Relaxed surfaces of Co3Ni (P63/mmc)

Miller indices refer to the conventional cell with roughly a = 5.0 Å, c = 4.0 Å. A slab's termination, or an adsorbate's site, needn't be the most stable one. Unless it was free, the lattice is the bulk crystal's, which may come from another functional.

A (0001) slab (18 Co and 6 Ni atoms, net moment 35.4 μB), relaxed in RPBE:
24
Lattice="5.0353 0 0 -2.5176 4.3607 0 0 0 24.1967" pbc="T T F"
Ni 2.518 1.454 7.009
Co 0 1.448 7.068
Co -1.264 3.637 7.068
Co 1.264 3.637 7.068
Co 1.25 0.721 9.028
Co 3.786 0.721 9.028
Co 2.518 2.918 9.028
Ni 0 2.907 9.054
Co 0 1.441 11.088
Ni 2.518 1.454 11.069
Co -1.27 3.64 11.088
Co 1.27 3.64 11.088
Co 1.248 0.721 13.109
Co 3.787 0.721 13.109
Ni 0 2.907 13.127
Co 2.518 2.919 13.109
Ni 2.518 1.454 15.143
Co 0 1.443 15.169
Co -1.268 3.639 15.169
Co 1.268 3.639 15.169
Co 1.254 0.724 17.129
Co 3.781 0.724 17.129
Co 2.518 2.913 17.129
Ni 0 2.907 17.188

A (0001) slab with OH added as an adsorbate (54 Co, 1 H, 18 Ni and 1 O atoms, net moment 105.6 μB), relaxed in RPBE with the first 36 atoms held:
74
Lattice="0 8.7214 0 -7.5529 4.3607 0 0 0 24.1967" pbc="T T F"
Co 0 1.448 5.818
Ni -2.518 1.454 5.759
Co -6.299 3.637 5.818
Co -3.772 3.637 5.818
Co -1.264 3.637 5.818
Ni -5.035 5.814 5.759
Co -2.518 5.809 5.818
Ni 0 5.814 5.759
Co -6.289 7.997 5.818
Co -3.781 7.997 5.818
Co -1.254 7.997 5.818
Co -5.035 10.169 5.818
Co -1.25 0.721 7.778
Ni -5.035 2.907 7.804
Co -2.518 2.918 7.778
Ni 0 2.907 7.804
Co -6.303 5.082 7.778
Co -3.767 5.082 7.778
Co -1.268 5.082 7.778
Co -5.035 7.279 7.778
Ni -2.518 7.268 7.804
Co 0 7.279 7.778
Co -6.285 9.443 7.778
Co -3.786 9.443 7.778
Co 0 1.441 9.838
Ni -2.518 1.454 9.819
Co -6.305 3.64 9.838
Co -3.766 3.64 9.838
Co -1.27 3.64 9.838
Ni -5.035 5.814 9.819
Co -2.518 5.802 9.838
Ni 0 5.814 9.819
Co -6.283 8.001 9.838
Co -3.787 8.001 9.838
Co -1.248 8.001 9.838
Co -5.035 10.163 9.838
Co -1.245 0.723 11.852
Ni -5.035 2.906 11.875
Co -2.521 2.921 11.852
Ni -0.001 2.908 11.875
Co -6.301 5.083 11.861
Co -3.769 5.083 11.861
Co -1.272 5.084 11.852
Co -5.035 7.276 11.861
Ni -2.517 7.268 11.875
Co -6.284 9.439 11.852
Co -3.787 9.439 11.852
Co -7.55 11.642 11.852
Ni -2.518 1.454 13.866
Co -6.304 3.65 13.925
Co -3.767 3.65 13.925
Co -1.272 3.642 13.898
Co -7.544 5.798 13.925
Ni -5.035 5.814 13.918
Co -2.527 5.798 13.925
Ni 0 5.814 13.866
Co -6.275 7.995 13.925
Co -3.795 7.995 13.925
Co -1.245 8.002 13.898
Co -5.035 10.159 13.898
Co -1.256 0.725 15.866
Co -2.517 2.911 15.866
Ni -0.042 2.931 15.9
Co -1.262 5.085 15.867
Ni -2.476 7.292 15.9
Co 0 7.272 15.867
Co -6.29 9.447 15.866
Co -3.78 9.447 15.866
Ni -5.035 11.58 15.9
Co -6.377 5.04 15.957
Co -3.694 5.04 15.957
Co -5.035 7.363 15.957
O -5.035 5.814 17.273
H -5.036 5.815 18.243

A (0001) slab with OH added as an adsorbate (54 Co, 1 H, 18 Ni and 1 O atoms, net moment 105.7 μB), relaxed in RPBE with the first 36 atoms held:
74
Lattice="0 8.7214 0 -7.5529 4.3607 0 0 0 24.1967" pbc="T T F"
Co 0 1.448 5.818
Ni -2.518 1.454 5.759
Co -6.299 3.637 5.818
Co -3.772 3.637 5.818
Co -1.264 3.637 5.818
Ni -5.035 5.814 5.759
Co -2.518 5.809 5.818
Ni 0 5.814 5.759
Co -6.289 7.997 5.818
Co -3.781 7.997 5.818
Co -1.254 7.997 5.818
Co -5.035 10.169 5.818
Co -1.25 0.721 7.778
Ni -5.035 2.907 7.804
Co -2.518 2.918 7.778
Ni 0 2.907 7.804
Co -6.303 5.082 7.778
Co -3.767 5.082 7.778
Co -1.268 5.082 7.778
Co -5.035 7.279 7.778
Ni -2.518 7.268 7.804
Co 0 7.279 7.778
Co -6.285 9.443 7.778
Co -3.786 9.443 7.778
Co 0 1.441 9.838
Ni -2.518 1.454 9.819
Co -6.305 3.64 9.838
Co -3.766 3.64 9.838
Co -1.27 3.64 9.838
Ni -5.035 5.814 9.819
Co -2.518 5.802 9.838
Ni 0 5.814 9.819
Co -6.283 8.001 9.838
Co -3.787 8.001 9.838
Co -1.248 8.001 9.838
Co -5.035 10.163 9.838
Co -1.25 0.724 11.853
Co -2.515 2.916 11.853
Co -6.301 5.081 11.853
Co -3.77 5.081 11.853
Co -1.268 5.085 11.853
Ni -7.547 7.271 11.874
Co -5.035 7.281 11.867
Ni -2.523 7.271 11.874
Co -0.002 7.277 11.853
Co -6.282 9.441 11.867
Co -3.788 9.441 11.867
Ni -5.035 11.622 11.874
Co -3.766 3.637 13.901
Co -1.267 3.641 13.901
Co -7.551 5.803 13.901
Ni -5.035 5.82 13.893
Co -2.52 5.803 13.901
Co -6.281 8.002 13.946
Co -3.79 8.002 13.946
Co -1.25 8.001 13.901
Ni -7.548 10.171 13.893
Co -5.035 10.159 13.946
Ni -2.523 10.171 13.893
Co -6.305 12.359 13.901
Co -2.526 2.922 15.865
Ni -0.045 2.88 15.905
Ni -5.035 2.959 15.905
Co -6.312 5.086 15.865
Co -3.759 5.086 15.865
Co -1.268 5.072 15.865
Ni -2.472 7.241 15.905
Co -1.25 9.433 15.865
Co -7.545 11.644 15.865
Co -5.035 7.222 15.952
Co -6.334 9.471 15.951
Co -3.737 9.47 15.952
O -5.035 8.721 17.321
H -5.033 8.72 18.291

A (0001) slab with OH added as an adsorbate (54 Co, 1 H, 18 Ni and 1 O atoms, net moment 105.9 μB), relaxed in RPBE with the first 36 atoms held:
74
Lattice="0 8.7214 0 -7.5529 4.3607 0 0 0 24.1967" pbc="T T F"
Co 0 1.448 5.818
Ni -2.518 1.454 5.759
Co -6.299 3.637 5.818
Co -3.772 3.637 5.818
Co -1.264 3.637 5.818
Ni -5.035 5.814 5.759
Co -2.518 5.809 5.818
Ni 0 5.814 5.759
Co -6.289 7.997 5.818
Co -3.781 7.997 5.818
Co -1.254 7.997 5.818
Co -5.035 10.169 5.818
Co -1.25 0.721 7.778
Ni -5.035 2.907 7.804
Co -2.518 2.918 7.778
Ni 0 2.907 7.804
Co -6.303 5.082 7.778
Co -3.767 5.082 7.778
Co -1.268 5.082 7.778
Co -5.035 7.279 7.778
Ni -2.518 7.268 7.804
Co 0 7.279 7.778
Co -6.285 9.443 7.778
Co -3.786 9.443 7.778
Co 0 1.441 9.838
Ni -2.518 1.454 9.819
Co -6.305 3.64 9.838
Co -3.766 3.64 9.838
Co -1.27 3.64 9.838
Ni -5.035 5.814 9.819
Co -2.518 5.802 9.838
Ni 0 5.814 9.819
Co -6.283 8.001 9.838
Co -3.787 8.001 9.838
Co -1.248 8.001 9.838
Co -5.035 10.163 9.838
Co -1.248 0.721 11.859
Ni -5.036 2.908 11.877
Co -2.52 2.921 11.857
Ni -0.001 2.902 11.872
Co -6.303 5.077 11.862
Co -3.765 5.081 11.859
Co -1.263 5.082 11.856
Co -5.033 7.274 11.856
Ni -2.513 7.271 11.872
Co -6.283 9.441 11.859
Co -3.79 9.443 11.857
Co -7.549 11.641 11.862
Ni -2.517 1.453 13.877
Co -6.306 3.641 13.925
Co -3.78 3.63 13.927
Co -1.267 3.642 13.901
Co -7.545 5.799 13.929
Ni -5.044 5.808 13.9
Co -2.515 5.808 13.902
Co -6.288 7.995 13.902
Co -3.787 7.998 13.901
Co -1.241 7.995 13.929
Ni -7.552 10.186 13.9
Co -5.033 10.18 13.927
Co -1.293 0.747 15.86
Co -2.512 2.914 15.865
Ni -0.009 2.912 15.92
Co -6.277 5.143 15.947
Co -3.722 5.101 15.858
Co -1.266 5.08 15.867
Co -0.039 7.225 15.947
Co -5.032 7.278 15.867
Ni -2.526 7.273 15.92
Co -6.279 9.394 15.858
Co -3.78 9.44 15.865
Ni -4.996 2.885 16.022
O -6.355 3.669 17.321
H -6.356 3.67 18.292

A (0001) slab with NH3 added as an adsorbate (54 Co, 3 H, 1 N and 18 Ni atoms, net moment 105.4 μB), relaxed in RPBE with the first 36 atoms held:
76
Lattice="0 8.7214 0 -7.5529 4.3607 0 0 0 24.1967" pbc="T T F"
Co 0 1.448 5.818
Ni -2.518 1.454 5.759
Co -6.299 3.637 5.818
Co -3.772 3.637 5.818
Co -1.264 3.637 5.818
Ni -5.035 5.814 5.759
Co -2.518 5.809 5.818
Ni 0 5.814 5.759
Co -6.289 7.997 5.818
Co -3.781 7.997 5.818
Co -1.254 7.997 5.818
Co -5.035 10.169 5.818
Co -1.25 0.721 7.778
Ni -5.035 2.907 7.804
Co -2.518 2.918 7.778
Ni 0 2.907 7.804
Co -6.303 5.082 7.778
Co -3.767 5.082 7.778
Co -1.268 5.082 7.778
Co -5.035 7.279 7.778
Ni -2.518 7.268 7.804
Co 0 7.279 7.778
Co -6.285 9.443 7.778
Co -3.786 9.443 7.778
Co 0 1.441 9.838
Ni -2.518 1.454 9.819
Co -6.305 3.64 9.838
Co -3.766 3.64 9.838
Co -1.27 3.64 9.838
Ni -5.035 5.814 9.819
Co -2.518 5.802 9.838
Ni 0 5.814 9.819
Co -6.283 8.001 9.838
Co -3.787 8.001 9.838
Co -1.248 8.001 9.838
Co -5.035 10.163 9.838
Co -1.252 0.726 11.861
Co -2.515 2.913 11.861
Co -6.303 5.083 11.855
Co -3.765 5.08 11.853
Co -1.267 5.082 11.855
Ni -7.549 7.27 11.87
Co -5.03 7.282 11.86
Ni -2.521 7.27 11.878
Co -0.001 7.282 11.853
Co -6.279 9.446 11.86
Co -3.786 9.443 11.863
Ni -5.035 11.624 11.878
Co -6.302 3.642 13.909
Co -3.763 3.64 13.907
Co -1.263 3.639 13.911
Co -7.551 5.808 13.911
Ni -5.029 5.814 13.883
Co -2.514 5.803 13.909
Co -6.285 8 13.908
Co -3.784 8.021 13.942
Co -1.247 8.003 13.907
Ni -7.549 10.18 13.883
Co -5.016 10.155 13.942
Ni -2.531 10.167 13.919
Co -1.222 0.718 15.864
Ni -5.04 2.935 15.908
Co -2.507 2.943 15.865
Co -6.297 5.089 15.876
Co -3.764 5.089 15.874
Co -1.258 5.083 15.876
Ni -2.495 7.25 15.909
Ni -7.55 7.269 15.935
Co -5.039 7.258 15.857
Co -6.304 9.449 15.858
Co -7.545 11.638 15.874
Co -3.763 9.456 16.05
N -3.782 9.445 18.207
H -3.801 8.489 18.57
H -4.6 9.938 18.569
H -2.949 9.905 18.579

A (0001) slab with NH3 added as an adsorbate (54 Co, 3 H, 1 N and 18 Ni atoms, net moment 105.5 μB), relaxed in RPBE with the first 36 atoms held:
76
Lattice="0 8.7214 0 -7.5529 4.3607 0 0 0 24.1967" pbc="T T F"
Co 0 1.448 5.818
Ni -2.518 1.454 5.759
Co -6.299 3.637 5.818
Co -3.772 3.637 5.818
Co -1.264 3.637 5.818
Ni -5.035 5.814 5.759
Co -2.518 5.809 5.818
Ni 0 5.814 5.759
Co -6.289 7.997 5.818
Co -3.781 7.997 5.818
Co -1.254 7.997 5.818
Co -5.035 10.169 5.818
Co -1.25 0.721 7.778
Ni -5.035 2.907 7.804
Co -2.518 2.918 7.778
Ni 0 2.907 7.804
Co -6.303 5.082 7.778
Co -3.767 5.082 7.778
Co -1.268 5.082 7.778
Co -5.035 7.279 7.778
Ni -2.518 7.268 7.804
Co 0 7.279 7.778
Co -6.285 9.443 7.778
Co -3.786 9.443 7.778
Co 0 1.441 9.838
Ni -2.518 1.454 9.819
Co -6.305 3.64 9.838
Co -3.766 3.64 9.838
Co -1.27 3.64 9.838
Ni -5.035 5.814 9.819
Co -2.518 5.802 9.838
Ni 0 5.814 9.819
Co -6.283 8.001 9.838
Co -3.787 8.001 9.838
Co -1.248 8.001 9.838
Co -5.035 10.163 9.838
Co -1.244 0.722 11.86
Ni -5.035 2.907 11.873
Co -2.514 2.923 11.86
Ni 0 2.907 11.876
Co -6.309 5.083 11.86
Co -3.767 5.082 11.854
Co -1.27 5.076 11.86
Co -5.039 7.283 11.86
Ni -2.518 7.268 11.873
Co 0 7.279 11.854
Co -6.283 9.437 11.86
Co -3.786 9.443 11.854
Co 0 1.466 13.94
Co -3.767 3.641 13.913
Co -1.248 3.628 13.94
Ni -5.034 5.814 13.881
Co -2.519 5.802 13.913
Ni 0 5.815 13.881
Co -6.305 7.988 13.94
Co -3.786 8.001 13.913
Co -1.248 8 13.913
Co -5.034 10.163 13.913
Ni -2.519 10.174 13.881
Co -6.305 12.36 13.913
Ni -5.035 2.907 15.935
Co -2.539 2.914 15.861
Co -6.289 5.066 15.861
Co -3.767 5.082 15.877
Co -1.275 5.103 15.861
Co -5.014 7.274 15.861
Ni -2.518 7.268 15.935
Co 0 7.278 15.877
Co -3.785 9.443 15.877
Co -1.264 9.426 15.861
Co -6.278 9.463 15.861
Ni 0 2.907 16.15
N 0 2.907 18.243
H 0 1.953 18.611
H -0.827 3.384 18.611
H -6.726 7.745 18.611
